Relaxed structures: amorphous SiO2/HfO2 with an oxide layer of 75% Cs and 25% Pa

Each slab has the added oxide between SiO2 below and HfO2 above. Learned potentials melted, quenched and relaxed it. DFT then relaxed only its middle, for up to 12 steps.

A slab (Cs6Hf24O104Pa2Si24), relaxed in r2SCAN:
160
Lattice="10.5 0 0 0 10.5 0 0 0 30" pbc="T T F"
O 6.674 5.241 5.11
O 9.338 4.465 5.25
O 8.583 6.984 5.339
O 5.724 2.921 5.354
O 5.652 0.36 5.483
O 0.932 2.723 5.626
O 3.814 4.537 5.565
O 0.122 8.522 5.581
O 7.84 9.416 5.577
Si 8.158 5.497 5.739
O 5.369 8.294 5.73
O 1.144 0.239 5.824
Si 5.435 4.437 5.808
O 3.397 1.702 5.917
O 3.029 6.829 5.946
Si 9.041 8.372 5.995
Si 5.002 1.686 6.1
Si 6.322 9.556 6.144
Si 0.051 3.935 6.204
Si 1.845 1.586 6.327
O 1.177 5.092 6.426
Si 1.333 9.261 6.428
Si 2.759 5.348 6.527
O 2.973 9.179 6.471
Si 4.019 7.942 6.562
O 5.596 4.886 7.371
O 8.157 5.403 7.367
O 5.412 1.902 7.645
O 9.838 3.473 7.599
O 8.956 8.503 7.617
O 6.14 9.698 7.761
O 1.737 1.59 7.946
O 4.577 7.365 7.998
O 0.969 8.95 7.985
O 3.217 5.222 8.11
Si 8.679 4.283 8.417
Si 4.744 5.787 8.424
Si 9.995 9.21 8.63
O 9.903 0.354 8.679
O 7.448 3.324 8.875
Si 6.054 2.498 9.001
Si 0.828 1.086 9.25
Si 6.251 10.049 9.3
O 9.221 5.171 9.639
O 6.472 1.101 9.7
O 4.893 3.144 9.919
O 5.175 5.809 9.922
O 0.542 2.487 10.017
O 9.93 8.398 10.005
O 4.936 9.521 10.086
O 7.554 9.509 10.122
O 1.462 0.092 10.426
Cs 2.523 6.963 10.38
Si 9.555 5.151 11.204
O 0.623 4.761 11.345
O 4.141 1.183 11.384
Si 4.248 2.792 11.377
Si 1.07 3.189 11.38
O 2.671 3.251 11.525
Si 4.612 10.184 11.545
Si 9.834 8.191 11.595
Si 7.703 10.214 11.594
O 8.358 1.2 11.774
O 8.609 4.011 11.883
O 9.388 6.638 11.856
Si 1.72 9.997 12.029
O 0.801 8.576 12.133
O 3.303 9.37 12.053
O 8.7 9.134 12.317
O 6.167 10.193 12.27
Si 8.982 2.54 12.575
O 0.113 2.567 12.551
O 5.142 3.281 12.607
Cs 6.082 6.213 12.633
O 1.387 0.371 13.255
O 8.276 2.493 13.996
O 4.483 0.79 14.234
Pa 6.095 1.771 14.15
Cs 2.285 2.708 15.049
Cs 9.431 9.76 15.305
O 6.859 0.677 15.827
O 5.811 3.01 15.835
O 1.612 5.334 15.767
O 6.75 7.765 15.913
Cs 3.086 9.128 16.162
Cs 8.332 5.012 16.253
O 3.936 1.538 17.395
Pa 6.024 1.657 17.54
Hf 1.328 5.438 17.579
O 0.26 7.251 17.574
Hf 6.591 8.257 17.693
O 10.425 4.003 18.047
O 5.282 9.809 18.059
O 8.15 9.525 18.208
O 2.818 4.019 18.261
O 7.538 2.906 18.467
O 2.898 6.564 18.572
O 5.589 6.797 18.72
O 8.131 6.983 18.731
Hf 9.777 8.237 18.91
Hf 3.079 2.177 19.072
Hf 4.448 5.14 19.07
O 2.682 10.464 19.096
O 5.053 3.111 19.156
O 10.066 10.321 19.364
O 6.368 0.964 19.868
O 1.191 2.027 20.004
Hf 10.36 3.679 19.961
Hf 4.682 10.011 20.026
O 0.883 5.344 20.128
Hf 8.045 10.324 20.136
O 0.944 8.397 20.16
O 6.395 8.821 20.296
Hf 6.981 3.158 20.359
O 6.201 5.018 20.351
Hf 2.182 6.832 20.403
Hf 7.039 6.86 20.39
Hf 1.215 10.449 20.403
O 8.711 1.71 20.746
O 8.689 4.63 20.671
O 3.866 1.331 20.755
O 3.562 5.255 20.771
O 8.778 8.408 20.78
O 3.604 8.461 20.772
O 5.172 3.253 22.345
O 5.178 10.25 22.349
O 10.423 3.267 22.351
O 5.18 6.748 22.352
O 10.431 6.772 22.361
O 10.43 10.258 22.354
O 2.643 3.256 22.537
O 7.895 3.262 22.544
O 2.65 6.759 22.549
O 2.649 10.256 22.546
O 7.899 10.257 22.55
O 7.901 6.761 22.556
Hf 3.759 1.507 22.826
Hf 9.009 1.511 22.831
Hf 3.763 5.005 22.828
Hf 9.013 5.011 22.84
Hf 3.764 8.507 22.833
Hf 9.017 8.511 22.845
Hf 1.175 3.26 23.934
Hf 6.421 3.255 23.933
Hf 1.181 6.761 23.944
Hf 6.426 6.754 23.941
Hf 1.176 10.26 23.939
Hf 6.425 10.255 23.937
O 5.124 1.506 24.303
O 10.375 1.519 24.305
O 5.128 4.999 24.306
O 10.382 5.015 24.314
O 5.129 8.503 24.311
O 10.381 8.519 24.325
O 2.319 1.51 24.356
O 7.566 1.508 24.356
O 2.325 5.006 24.355
O 7.571 5.004 24.365
O 2.324 8.511 24.361
O 7.571 8.508 24.367

A slab (Cs6Hf24O104Pa2Si24), relaxed in r2SCAN:
160
Lattice="10.5 0 0 0 10.5 0 0 0 30" pbc="T T F"
O 9.456 5.36 5.203
O 6.75 5.894 5.225
O 4.896 7.964 5.199
O 4.37 0.25 5.5
O 0.571 7.324 5.5
O 1.628 4.806 5.585
O 2.514 9.02 5.601
O 4.18 5.397 5.657
Si 5.356 6.507 5.818
O 3.513 2.834 5.944
Si 0.357 5.767 5.939
Si 4.083 9.208 5.923
O 6.089 2.103 5.966
Si 8.049 5.33 6.03
O 0.042 10.028 5.953
Si 1.043 8.726 6.16
Si 4.574 1.642 6.317
Si 3.06 4.377 6.258
O 7.927 3.803 6.538
O 8.487 1.21 6.735
Si 7.349 2.369 6.947
Si 9.803 0.37 7.157
O 8.207 6.273 7.35
O 5.62 6.753 7.401
O 4.476 9.098 7.504
O 0.142 5.611 7.559
O 1.114 8.47 7.752
O 4.504 1.344 7.922
O 0.369 1.413 7.862
O 2.906 4.525 7.881
Si 4.758 7.742 8.338
O 9.441 9.755 8.286
O 6.78 2.412 8.483
Si 9.351 6.058 8.464
O 3.315 7.041 8.505
Si 0.017 8.71 8.91
Si 5.215 2.641 8.994
O 4.935 4.296 9.012
Si 3.587 5.357 9.025
O 9.669 7.392 9.31
Si 0.581 1.998 9.351
O 0.759 3.619 9.54
O 8.922 4.878 9.486
O 5.497 7.847 9.77
O 9.528 2.098 9.984
O 1.736 1.255 10.206
Si 9.768 3.735 10.243
O 0.791 9.24 10.184
Cs 7.307 0.108 10.549
O 2.87 5.29 10.452
O 5.072 2.291 10.554
O 3.547 9.047 10.842
Si 1.994 8.921 11.234
Si 4.881 8.139 11.309
O 1.711 7.417 11.722
Si 1.982 1.152 11.838
O 9.663 3.984 11.813
Si 2.741 6.137 11.835
O 4.22 6.788 12.013
Si 4.851 2.312 12.222
O 5.955 8.761 12.238
O 3.467 1.454 12.312
O 1.697 10.104 12.316
O 0.916 2.104 12.498
O 6.108 1.578 12.848
O 2.064 5.207 12.931
Si 10.118 2.926 12.997
O 4.596 3.695 13.064
Cs 9.499 8.903 13.126
O 8.97 1.887 13.338
O 0.122 3.858 14.185
Si 1.043 5.214 14.221
O 0.108 6.516 14.373
Hf 7.353 1.776 14.538
Cs 6.949 6.694 14.638
Si 4.779 3.861 14.756
O 6.393 3.504 14.942
Cs 4.046 9.544 14.978
O 6.688 0.131 15.266
O 4.565 5.347 15.382
O 3.721 3.008 15.639
O 1.834 5.12 15.594
O 9.33 10.094 15.608
O 8.258 2.111 16.343
Cs 1.123 1.246 16.647
O 9.109 5.095 16.735
Pa 0.102 6.615 16.736
O 5.977 8.41 16.834
Hf 3.343 4.66 17.005
O 1.657 7.967 17.001
Pa 7.932 10.011 16.978
Hf 7.664 3.762 17.253
O 8.824 7.899 17.268
O 5.692 3.611 17.572
O 1.647 5.485 17.942
O 4.04 6.126 18.375
O 6.754 0.947 18.527
Hf 5.567 7.575 18.498
O 9.454 10.421 18.544
O 3.682 0.87 18.619
O 7.088 6.17 18.689
O 3.364 3.587 18.818
Hf 5.12 2.215 18.944
O 0.087 7.098 18.971
Hf 2.176 7.366 18.966
O 8.019 3.59 19.154
O 6.983 8.823 19.291
Hf 8.708 7.523 19.385
O 3.986 8.55 19.351
O 1.61 9.142 19.848
Cs 0.311 3.712 19.917
Hf 3.364 10.299 20.218
Hf 7.321 0.036 20.3
Hf 7.073 4.908 20.325
Hf 3.851 4.977 20.281
Hf 10.496 10.299 20.313
O 5.426 3.593 20.446
O 5.355 0.784 20.722
O 2.266 6.201 20.651
O 5.404 6.217 20.724
O 9.024 8.978 20.72
O 1.748 0.988 20.774
O 8.914 1.141 20.83
O 8.674 6.092 20.786
O 0.128 5.007 22.431
O 3.635 5.008 22.433
O 7.129 5.004 22.434
O 0.128 10.256 22.43
O 3.638 10.257 22.432
O 7.129 10.255 22.435
O 0.127 2.28 22.623
O 3.63 2.282 22.625
O 7.127 2.28 22.631
O 0.13 7.531 22.622
O 3.632 7.532 22.626
O 7.13 7.53 22.628
Hf 1.88 1.168 22.914
Hf 5.379 1.164 22.919
Hf 8.877 1.165 22.917
Hf 1.88 6.417 22.914
Hf 5.381 6.415 22.918
Hf 8.879 6.416 22.916
Hf 0.129 3.751 24.012
Hf 3.63 3.751 24.015
Hf 7.128 3.751 24.018
Hf 0.131 9.001 24.013
Hf 3.633 9.001 24.015
Hf 7.131 9 24.017
O 1.877 2.603 24.438
O 5.376 2.601 24.445
O 8.88 2.603 24.442
O 1.878 5.043 24.384
O 5.379 5.041 24.391
O 8.878 5.043 24.389
O 1.88 7.853 24.44
O 5.381 7.85 24.444
O 8.883 7.853 24.44
O 1.881 10.294 24.383
O 5.38 10.291 24.393
O 8.88 10.293 24.39

A slab (Cs6Hf24O104Pa2Si24), relaxed in r2SCAN:
160
Lattice="10.5 0 0 0 10.5 0 0 0 30" pbc="T T F"
O 3.771 7.743 5.067
O 9.585 5.311 5.17
O 9.933 0.17 5.345
O 9.465 2.635 5.293
O 1.26 6.575 5.344
O 5.697 9.625 5.348
O 1.648 9.165 5.445
O 7.476 1.032 5.708
O 9.752 8.157 5.723
O 6.062 6.858 5.838
Si 2.315 7.725 5.763
Si 10.224 6.617 5.909
Si 5.131 8.196 5.854
O 4.958 1.707 6.044
Si 9.016 1.282 6.061
Si 9.757 3.975 6.099
Si 0.182 9.459 6.061
Si 6.038 0.501 6.17
O 5.662 4.224 6.412
O 0.708 3.971 6.816
Si 4.71 3.021 6.982
O 3.136 3.356 7.01
Si 5.891 5.716 7.012
O 8.655 4.036 7.287
O 2.402 7.455 7.373
O 4.741 8.423 7.425
O 9.818 6.382 7.48
O 0.458 9.829 7.637
O 6.136 0.165 7.73
O 9.345 1.273 7.682
Si 1.774 3.389 7.881
O 4.539 5.926 7.904
O 7.151 5.95 8.001
Si 8.667 5.42 8.121
Si 3.788 7.325 8.18
O 1.317 1.88 8.312
Si 0.189 0.711 8.471
O 5.104 2.772 8.527
O 1.948 4.439 9.158
Si 6.072 10.44 9.326
O 9.273 5.367 9.607
O 3.151 6.958 9.659
O 7.167 9.326 9.809
O 4.556 10.005 9.768
Si 6.004 2.859 9.879
O 7.269 3.754 9.887
O 0.075 0.306 10.011
O 6.432 1.274 10.159
Si 2.308 5.657 10.23
O 9.316 7.9 10.573
Si 9.736 6.342 10.787
O 0.854 6.122 10.922
O 2.273 9.203 10.94
O 2.53 1.051 10.989
O 4.964 3.174 11.122
Si 8.014 8.768 11.068
Si 3.62 10.238 11.084
Si 1.277 10.481 11.069
Cs 9.407 2.856 11.271
O 3.242 5.139 11.458
O 7.065 7.777 11.944
O 5.902 5.467 11.99
O 8.775 5.805 12.039
O 8.509 9.972 12.027
Si 4.604 4.424 12.098
O 0.555 0.082 12.49
Si 7.233 6.248 12.476
O 4.335 10.184 12.477
Si 9.597 10.328 13.232
Cs 6.341 1.478 13.37
O 4.325 4.005 13.603
Cs 3.944 7.6 13.586
O 9.174 1.164 13.947
Cs 2.423 1.826 13.935
O 7.17 6.203 14.095
O 9.859 9.009 14.142
Si 7.389 6.597 15.64
O 8.894 7.036 15.941
O 6.303 7.777 16.033
Hf 9.931 8.751 16.099
O 0.932 10.262 16.372
Cs 9.394 2.068 16.624
Cs 4.048 4.381 16.635
O 7.123 5.274 16.581
O 8.287 9.603 16.745
O 4.266 9.841 17.186
O 0.69 7.611 17.321
Pa 6.367 9.304 17.612
Hf 2.365 10.359 17.695
O 6.906 0.752 18.218
O 2.259 1.632 18.49
Hf 7.386 5.256 18.55
O 6.469 7.095 18.751
O 5.837 4.111 18.973
O 8.56 3.444 19.236
O 9.324 5.707 19.183
O 1.613 9.395 19.224
Pa 0.289 7.262 19.3
O 9.115 8.51 19.403
O 2.274 4.209 19.617
Hf 7.664 1.703 19.849
O 5.641 9.265 19.768
O 9.416 0.745 20.003
O 2.322 7.158 20.268
O 5.578 1.867 20.429
Hf 2.188 2.348 20.373
Hf 5.922 7.278 20.677
O 7.192 5.523 20.774
O 3.207 0.499 20.95
Hf 5.657 3.947 20.933
Hf 9.303 4.431 20.918
O 4.517 5.756 21.004
Hf 8.993 9.626 21.04
Hf 2.334 9.133 21.057
Hf 5.33 0.056 21.244
Hf 2.479 5.331 21.183
O 0.392 5.717 21.165
O 7.333 0.297 21.359
O 0.472 2.992 21.389
O 3.688 3.275 21.536
O 0.377 8.646 21.507
O 7.571 3.124 21.553
O 7.439 8.21 21.603
O 4.184 8.487 21.612
O 2.189 4.39 23.18
O 5.695 4.389 23.174
O 9.193 4.39 23.177
O 2.194 9.641 23.19
O 5.696 9.642 23.19
O 9.197 9.644 23.192
O 2.193 1.863 23.378
O 5.694 1.862 23.377
O 9.194 1.863 23.384
O 2.195 7.115 23.378
O 5.695 7.115 23.373
O 9.194 7.118 23.379
Hf 0.443 2.981 23.666
Hf 3.944 2.979 23.66
Hf 7.443 2.978 23.662
Hf 0.445 8.233 23.672
Hf 3.945 8.232 23.671
Hf 7.444 8.233 23.67
Hf 2.193 0.397 24.773
Hf 5.693 0.396 24.774
Hf 9.194 0.395 24.777
Hf 2.193 5.644 24.764
Hf 5.694 5.642 24.759
Hf 9.192 5.642 24.762
O 7.442 4.348 25.131
O 0.44 4.35 25.137
O 3.945 4.351 25.13
O 0.446 9.602 25.147
O 3.944 9.603 25.144
O 7.445 9.6 25.146
O 0.445 1.546 25.199
O 3.943 1.546 25.195
O 7.44 1.544 25.198
O 0.443 6.791 25.192
O 3.945 6.791 25.192
O 7.441 6.79 25.191

A slab (Cs6Hf24O104Pa2Si24), relaxed in r2SCAN:
160
Lattice="10.5 0 0 0 10.5 0 0 0 30" pbc="T T F"
O 0.125 0.099 5.125
O 0.422 7.996 5.183
O 2.744 9.601 5.332
O 8.546 9.056 5.429
O 8.246 1.367 5.55
Si 1.164 9.407 5.591
O 7.656 3.997 5.734
O 8.871 6.288 5.692
Si 9.131 0.048 5.832
Si 9.46 7.758 5.913
O 4.395 0.877 6.282
O 6.388 6.367 6.269
O 4.925 8.612 6.347
Si 7.792 2.586 6.539
Si 7.702 5.45 6.468
Si 3.871 9.848 6.517
O 3.899 6.18 6.989
Si 5.206 7.167 7.03
O 3.931 3.467 7.093
O 6.352 2.299 7.193
O 1.158 9.436 7.203
Si 4.771 2.083 7.325
O 9.624 7.905 7.548
O 9.299 10.493 7.461
O 8.867 2.793 7.75
Si 3.706 4.853 7.925
Si 10.282 9.322 8.009
O 7.91 5.144 8.074
O 3.472 9.816 8.105
O 2.251 5.004 8.624
O 5.641 7.363 8.595
O 4.45 1.598 8.838
Si 8.786 3.986 8.861
O 5.032 4.857 8.87
O 10.249 4.519 9.234
O 1.991 8.034 9.543
Si 2.805 9.518 9.566
O 10.145 9.595 9.629
Si 1.278 4.38 9.743
Si 5.309 6.202 9.732
O 1.959 0.34 9.836
O 1.644 2.874 10.075
O 8.027 3.58 10.208
Si 4.731 2.02 10.37
O 3.898 6.464 10.476
O 6.27 1.616 10.637
Si 2.371 6.925 10.701
O 8.752 1.115 10.81
O 1.431 5.578 10.862
O 6.387 6.12 10.905
O 3.795 9.193 10.858
O 4.486 3.515 10.996
Cs 6.696 9.291 11.044
Si 2.003 1.567 11.076
Si 7.682 2.268 11.098
Cs 9.306 6.865 11.119
Si 9.937 10.463 11.09
O 3.659 1.23 11.255
O 0.615 0.951 11.701
O 2.222 7.612 12.159
O 9.461 9.438 12.176
O 2.297 2.748 12.502
Si 3.804 3.327 12.513
Si 3.41 8.76 12.454
O 7.466 2.872 12.593
O 4.708 7.839 12.963
O 3.904 4.888 13.062
Pa 5.731 5.971 13.058
O 4.927 2.524 13.384
O 7.356 6.781 13.482
O 2.978 9.823 13.489
Si 6.466 2.635 13.89
Cs 1.273 5.381 14.428
Cs 0.611 0.498 14.578
O 6.936 1.395 14.727
O 6.537 4.132 14.68
Cs 8.812 8.13 15.786
O 4.381 4.298 16.142
Cs 4.218 8.869 16.058
Si 5.988 4.407 16.286
O 4.754 1.296 16.453
Hf 6.897 1.125 16.768
O 8.844 1.574 16.761
O 6.523 5.846 16.82
O 0.454 4.155 16.947
O 6.557 3.214 17.216
O 6.838 9.699 17.195
O 1.447 1.663 17.335
Pa 3.483 2.56 17.343
O 0.826 6.892 17.279
O 1.426 9.533 17.283
Hf 10.206 2.437 17.869
Si 1.379 8.146 18.097
Hf 1.092 5.207 18.464
O 2.885 4.45 18.644
O 2.854 7.846 18.696
O 3.328 0.803 18.761
O 8.21 4.519 18.838
Hf 6.99 6.242 18.811
O 8.257 7.864 18.754
O 6.813 1.106 18.927
O 4.687 2.775 18.999
Hf 1.458 0.119 19.077
O 10.317 1.054 19.303
O 5.651 7.721 19.291
Hf 6.856 9.527 19.27
O 0.489 8.707 19.401
Hf 6.743 3.065 19.514
O 0.256 3.658 19.496
O 5.75 4.98 19.705
O 0.052 6.18 19.989
Hf 3.926 8.135 20.387
O 5.239 9.863 20.444
Hf 4.316 1.202 20.539
Hf 3.992 4.329 20.474
Hf 9.403 7.901 20.451
Hf 9.341 4.545 20.55
O 8.139 9.475 20.814
O 2.663 9.813 20.808
O 2.848 2.673 20.946
O 8.165 2.935 20.916
O 3.217 6.232 20.895
O 8.089 6.279 20.872
O 5.53 2.734 21.132
O 4.041 0.991 22.574
O 9.293 0.992 22.586
O 4.041 4.498 22.579
O 9.293 4.495 22.587
O 4.041 7.99 22.576
O 9.294 7.989 22.586
O 1.514 0.991 22.772
O 6.766 0.992 22.776
O 1.512 4.495 22.767
O 6.767 4.493 22.776
O 1.511 7.988 22.773
O 6.765 7.992 22.779
Hf 2.631 2.744 23.054
Hf 7.883 2.742 23.067
Hf 2.632 6.242 23.059
Hf 7.883 6.244 23.07
Hf 2.629 9.74 23.056
Hf 7.881 9.742 23.068
Hf 0.049 0.99 24.167
Hf 5.292 0.991 24.161
Hf 0.049 4.491 24.168
Hf 5.295 4.492 24.164
Hf 0.047 7.989 24.171
Hf 5.291 7.991 24.165
O 3.999 2.743 24.528
O 9.253 2.742 24.541
O 9.251 6.248 24.547
O 3.997 6.251 24.537
O 3.998 9.743 24.529
O 9.254 9.743 24.54
O 1.196 2.744 24.583
O 6.44 2.742 24.588
O 1.196 6.237 24.59
O 6.439 6.24 24.592
O 1.197 9.739 24.589
O 6.44 9.742 24.592

A slab (Cs6Hf24O104Pa2Si24), relaxed in r2SCAN:
160
Lattice="10.5 0 0 0 10.5 0 0 0 30" pbc="T T F"
O 7.008 1.477 5.128
O 7.602 4.289 5.161
O 7.91 9.407 5.213
O 3.692 1.853 5.328
O 3.615 4.779 5.429
O 8.846 6.849 5.386
O 2.352 7.379 5.504
O 5.194 10.15 5.532
O 0.074 8.82 5.737
O 2.514 9.981 5.83
Si 6.789 10.482 5.772
Si 7.038 2.917 5.898
Si 9.007 8.393 5.939
Si 7.943 5.652 6.033
Si 3.836 0.393 6.082
Si 3.943 3.288 6.083
Si 1.629 8.667 6.224
Si 2.973 6.073 6.251
O 6.534 6.389 6.346
O 5.534 3.272 6.439
O 1.665 5.462 7.002
O 8.116 2.613 7.064
O 2.869 3.189 7.312
O 4.109 6.675 7.257
O 8.678 5.124 7.397
O 6.96 10.434 7.393
O 8.649 8.45 7.537
O 0.127 3.354 7.616
O 3.984 0.674 7.688
Si 5.672 6.67 7.677
Si 1.584 4.051 7.78
Si 9.042 3.619 7.912
O 1.655 8.47 7.851
Si 7.398 9.168 8.313
O 6.181 8.06 8.373
O 5.913 5.393 8.645
Si 3.622 0.599 9.23
O 2.108 0.065 9.347
O 1.687 4.495 9.342
O 8.837 3.241 9.45
Si 1.458 9.087 9.367
O 3.572 2.125 9.81
O 10.408 9.283 9.798
O 7.829 9.666 9.759
O 4.75 10.241 10.019
Si 5.948 5.085 10.24
O 5.818 3.459 10.463
O 2.183 8.276 10.583
Si 9.177 9.919 10.613
O 9.345 1.029 10.813
Si 9.454 2.618 10.811
Si 0.921 4.613 10.751
O 9.989 5.382 10.791
O 4.591 5.692 10.918
Si 4.511 2.643 10.979
O 7.314 5.56 10.953
O 0.496 3.06 11.139
Si 4.881 10.102 11.687
O 5.029 1.393 11.849
Si 8.675 5.153 11.799
O 1.983 5.308 11.761
O 8.542 3.405 11.934
O 4.555 8.428 11.905
Si 2.926 8.672 12.005
O 3.805 3.548 12.127
Si 3.576 5.175 12.082
O 8.939 9.284 12.07
O 3.207 10.297 12.186
O 6.412 10.118 12.436
O 8.873 5.728 13.218
Si 7.861 9.763 13.219
O 2.142 8.058 13.277
Pa 6.66 2.108 13.359
O 3.892 5.821 13.5
O 8.329 0.79 13.689
Cs 2.563 1.764 14.244
O 6.925 3.686 14.404
O 7.758 8.871 14.489
O 5.465 1.431 14.742
Cs 6.54 6.491 14.681
Hf 2.639 6.794 14.757
Cs 9.728 3.643 14.956
O 1.936 5.019 15.322
O 3.895 7.713 15.994
Cs 9.882 9.6 16.176
O 1.437 7.197 16.552
Cs 6.115 9.86 16.742
O 1.622 3.008 17.123
Cs 5.977 3.31 17.084
Hf 1.4 5.068 17.243
O 2.336 10.281 17.186
Hf 2.714 8.382 17.494
O 8.381 1.604 17.829
O 10.036 5.38 17.778
O 6.95 6.455 17.96
Hf 2.167 1.543 18.236
O 2.749 5.21 18.7
O 4.118 1.412 18.802
O 9.291 8.175 18.801
O 4.251 8.186 18.912
Hf 8.731 6.201 19.023
O 0.476 0.857 19.138
Hf 5.526 6.597 19.263
O 1.66 7.968 19.299
O 6.749 0.153 19.614
O 8.236 4.286 19.638
Pa 8.524 1.373 19.729
O 5.204 4.655 19.659
O 2.058 2.688 20.121
Hf 5.211 1.092 20.409
Hf 10.401 8.441 20.351
Hf 3.271 4.405 20.456
O 6.896 6.452 20.615
O 6.784 2.416 20.727
Hf 3.102 8.386 20.675
O 9.758 6.626 20.912
Hf 6.881 4.394 20.962
Hf 1.01 1.196 21.052
O 9.857 2.485 21.133
O 3.868 6.442 21.056
O 1.604 9.739 21.067
O 4.322 9.913 21.141
O 9.562 10.151 21.093
O 4.342 2.888 21.225
O 2.835 1.14 22.767
O 8.085 1.123 22.766
O 2.836 4.634 22.76
O 8.085 4.624 22.761
O 2.835 8.143 22.763
O 8.085 8.127 22.764
O 0.114 1.134 22.962
O 5.364 1.131 22.959
O 0.114 4.631 22.962
O 5.364 4.631 22.956
O 0.112 8.136 22.963
O 5.364 8.134 22.958
Hf 4.249 2.882 23.245
Hf 9.5 2.881 23.247
Hf 4.252 6.383 23.241
Hf 9.502 6.38 23.247
Hf 4.248 9.884 23.249
Hf 9.498 9.883 23.25
Hf 1.59 4.634 24.348
Hf 6.837 4.626 24.346
Hf 6.835 8.127 24.349
Hf 1.585 1.136 24.353
Hf 6.834 1.126 24.35
Hf 1.587 8.137 24.35
O 2.883 2.889 24.722
O 8.129 2.875 24.719
O 2.885 6.386 24.714
O 8.134 6.371 24.719
O 2.88 9.888 24.724
O 8.129 9.872 24.724
O 0.439 2.886 24.778
O 5.688 2.88 24.773
O 0.445 6.386 24.773
O 5.692 6.38 24.77
O 0.438 9.888 24.779
O 5.687 9.879 24.777

A slab (Cs6Hf24O104Pa2Si24), relaxed in r2SCAN:
160
Lattice="10.5 0 0 0 10.5 0 0 0 30" pbc="T T F"
O 0.666 5.363 5.086
O 9.705 2.914 5.168
O 4.953 0.424 5.526
O 2.442 7.147 5.455
O 10.183 0.298 5.595
O 7.594 1.298 5.606
O 0.193 8.203 5.692
O 2.316 9.972 5.692
Si 9.18 1.547 5.944
Si 10.303 4.247 5.901
O 4.221 5.457 5.934
Si 0.956 6.766 5.909
O 5.508 2.968 6.061
Si 6.073 1.426 6.208
O 6.653 5.391 6.199
O 4.506 8.368 6.154
Si 0.749 9.684 6.158
Si 3.874 9.891 6.229
O 9.153 5.271 6.36
Si 3.725 6.947 6.391
Si 5.353 4.503 6.578
O 0.578 3.699 7.222
Si 7.882 5.614 7.204
O 9.308 1.839 7.543
O 0.909 6.389 7.508
O 6.154 0.969 7.774
O 0.769 9.697 7.791
O 3.804 10.355 7.793
O 7.91 7.113 7.855
O 3.369 6.848 7.987
O 5.13 4.514 8.199
Si 10.492 2.656 8.318
O 7.689 4.542 8.426
Si 4.909 0.551 8.743
O 1.204 1.643 8.696
Si 2.011 6.292 8.694
Si 1.128 0.037 9.124
Si 6.317 4.732 9.294
O 2.004 4.852 9.438
Si 7.678 7.243 9.502
O 4.456 1.867 9.59
O 10.211 3.449 9.683
O 6.333 6.289 9.822
O 5.695 10.047 9.754
O 1.697 7.314 9.959
O 8.44 0.818 10.121
O 7.609 8.701 10.123
O 0.214 9.488 10.064
O 8.88 6.381 10.185
O 2.318 0.204 10.256
O 6.123 3.717 10.523
Si 0.948 4.135 10.481
Si 7.167 10.303 10.598
Si 5.301 2.347 10.911
Si 0.861 8.287 10.964
O 1.811 3.067 11.311
O 6.21 1.163 11.472
O 0.299 5.154 11.51
Si 9.553 6.192 11.648
Si 9.034 0.929 11.681
Si 1.675 0.129 11.772
O 10.264 7.622 11.918
O 0.15 0.665 11.962
O 4.291 2.882 12.096
O 1.836 9.035 12.084
O 8.034 10.179 12.144
Cs 3.996 6.014 12.206
O 8.839 2.373 12.359
Si 2.75 2.645 12.545
O 2.587 1.025 12.778
O 8.608 5.727 12.829
O 2.416 3.402 13.901
Cs 5.89 9.883 13.91
Pa 8.482 3.771 13.981
O 1.883 5.998 14.135
O 6.791 4.478 14.496
Si 1.629 4.615 14.845
O 0.031 4.147 14.889
O 8.021 2.031 15.103
Cs 4.795 2.566 15.591
Cs 0.92 1.387 15.787
Cs 9.034 7.32 15.796
Cs 3 7.552 16.035
O 2.363 4.459 16.302
O 6.323 10.296 16.656
O 9.338 10.209 16.753
Hf 7.867 1.097 16.87
O 6.558 2.382 18.119
O 8.996 2.401 18.088
O 7.827 5.083 18.144
O 0.661 5.676 18.206
O 4.421 5.683 18.215
O 4.095 0.336 18.251
O 4.134 3.256 18.252
O 7.548 8.091 18.288
O 0.979 0.399 18.434
O 0.954 3.16 18.424
Hf 2.491 4.521 18.409
O 0.915 8.387 18.384
O 4.239 8.373 18.455
Hf 6.001 4.397 18.648
Hf 6.031 9.573 18.575
Hf 9.669 4.31 18.686
Hf 9.756 9.782 18.713
O 7.847 0.096 18.772
Hf 2.555 9.663 18.953
Pa 4.349 1.809 19.831
Hf 7.859 1.801 19.887
O 2.532 5.918 19.934
Hf 0.744 6.986 19.878
Hf 4.346 6.975 19.913
Hf 7.778 7.014 19.932
Hf 0.84 1.829 19.963
O 5.991 0.561 20.149
O 6.1 5.838 20.11
O 9.5 5.87 20.082
O 9.672 0.682 20.229
O 9.542 8.4 20.3
O 2.539 0.603 20.36
O 2.568 3.224 20.36
O 6.148 3.249 20.392
O 9.543 3.231 20.413
O 6.05 8.374 20.392
O 2.562 8.371 20.459
O 0.813 2.047 22.075
O 4.316 2.045 22.07
O 7.814 2.049 22.069
O 0.822 7.298 22.056
O 4.316 7.296 22.067
O 7.815 7.298 22.06
O 0.821 4.572 22.259
O 4.319 4.572 22.26
O 7.819 4.576 22.258
O 0.819 9.827 22.253
O 4.32 9.823 22.266
O 7.817 9.826 22.261
Hf 6.069 3.458 22.549
Hf 2.568 8.709 22.545
Hf 9.568 8.713 22.539
Hf 2.569 3.457 22.553
Hf 9.568 3.461 22.554
Hf 6.069 8.71 22.551
Hf 0.821 6.049 23.643
Hf 4.32 6.043 23.65
Hf 7.82 6.048 23.645
Hf 0.818 0.792 23.654
Hf 4.319 0.795 23.655
Hf 7.819 0.797 23.653
O 2.568 2.089 24.029
O 6.066 2.09 24.024
O 9.562 2.093 24.031
O 2.563 7.341 24.02
O 6.072 7.338 24.023
O 9.57 7.344 24.01
O 2.571 4.899 24.075
O 6.07 4.897 24.073
O 9.57 4.903 24.073
O 2.565 10.147 24.074
O 6.071 10.147 24.081
O 9.571 10.149 24.071
